Relaxed surfaces of KLuO2 (R-3m)

Miller indices refer to the conventional cell with roughly a = 3.4 Å, c = 18.5 Å. A slab's termination, or an adsorbate's site, needn't be the most stable one. Unless it was free, the lattice is the bulk crystal's, which may come from another functional.

A (10-14) slab (6 K, 6 Lu and 12 O atoms), relaxed in r2SCAN:
24
Lattice="3.3715 0 0 0 7.3027 0 0 0 28.3445" pbc="T T F"
K 1.686 2.596 7.709
O 0 4.832 7.898
Lu 1.686 6.196 8.149
O 0 0.43 8.212
O 1.686 6.366 10.265
Lu 0 0.594 10.441
K 0 4.15 10.47
O 1.686 2.029 10.675
O 0 0.619 12.708
Lu 1.686 2.092 12.943
K 1.686 5.754 12.921
O 0 3.577 13.16
O 1.686 2.169 15.185
Lu 0 3.654 15.402
K 0 7.295 15.423
O 1.686 5.127 15.637
O 0 3.717 17.67
K 1.686 1.596 17.874
Lu 1.686 5.152 17.904
O 0 6.683 18.08
O 1.686 5.316 20.132
Lu 0 6.853 20.195
O 1.686 0.914 20.446
K 0 3.15 20.635

A (0001) slab (6 K, 6 Lu and 12 O atoms), relaxed in r2SCAN:
24
Lattice="3.3715 0 0 0 5.8396 0 0 0 34.0955" pbc="T T F"
K 0 0.112 8.073
O 1.686 4.934 9.687
O 0 1.893 9.796
Lu 0 3.869 10.794
Lu 1.686 0.985 10.938
O 1.686 2.954 11.979
O 0 5.807 12.031
K 1.686 4.85 13.946
K 0 1.96 13.971
O 1.686 0.975 15.906
O 0 3.892 15.911
Lu 0 0 17.048
Lu 1.686 2.92 17.048
O 0 1.948 18.185
O 1.686 4.865 18.189
K 1.686 0.99 20.15
K 0 3.879 20.124
O 0 0.032 22.065
O 1.686 2.886 22.116
Lu 1.686 4.855 23.157
Lu 0 1.97 23.301
O 0 3.947 24.299
O 1.686 0.905 24.409
K 0 5.727 26.022

A (10-17) slab (14 K, 14 Lu and 28 O atoms), relaxed in r2SCAN:
56
Lattice="6.743 0 0 -1.6858 9.1973 0 0 0 29.2902" pbc="T T F"
K 5.058 8.688 7.616
O -0.059 7.047 8.616
O 3.431 7.048 8.617
Lu 1.686 5.653 8.925
Lu 5.059 5.561 9.025
O 0.025 4.201 9.092
O 3.347 4.214 9.103
K 5.016 2.131 9.62
K 1.719 2.162 9.606
O -0.002 0.145 10.441
O 3.374 0.149 10.548
Lu 0.01 7.9 10.676
Lu 3.362 7.894 10.68
O 1.684 6.381 10.92
O 5.059 6.36 10.989
K 0.021 4.304 11.765
K 3.351 4.309 11.771
O 1.685 2.301 12.493
O 5.057 2.306 12.481
Lu 0 0.826 12.656
Lu 3.371 0.82 12.672
O -0.011 8.534 12.843
O 3.382 8.533 12.849
K 1.681 6.504 13.661
K 5.061 6.509 13.665
O 0.004 4.46 14.486
O 3.367 4.456 14.464
Lu 5.057 2.976 14.639
Lu 1.686 2.967 14.652
O -0.004 1.482 14.804
O 3.376 1.487 14.826
K -0.004 8.631 15.625
K 3.376 8.636 15.629
O 1.675 6.607 16.442
O 5.068 6.606 16.447
Lu 0 5.116 16.634
Lu 3.372 5.123 16.618
O 1.686 3.637 16.809
O 5.058 3.642 16.797
K -0.021 1.639 17.525
K 3.392 1.634 17.519
O -0.002 8.78 18.301
O 3.373 8.76 18.37
Lu 1.695 7.246 18.61
Lu 5.047 7.24 18.614
O 3.369 5.793 18.742
O 0.002 5.798 18.85
K 1.727 3.812 19.671
K 5.024 3.781 19.685
O -0.025 1.742 20.198
O 3.396 1.729 20.187
Lu 1.684 0.382 20.265
Lu 5.057 0.29 20.365
O 1.626 8.092 20.673
O 5.116 8.093 20.674
K 0 6.452 21.674
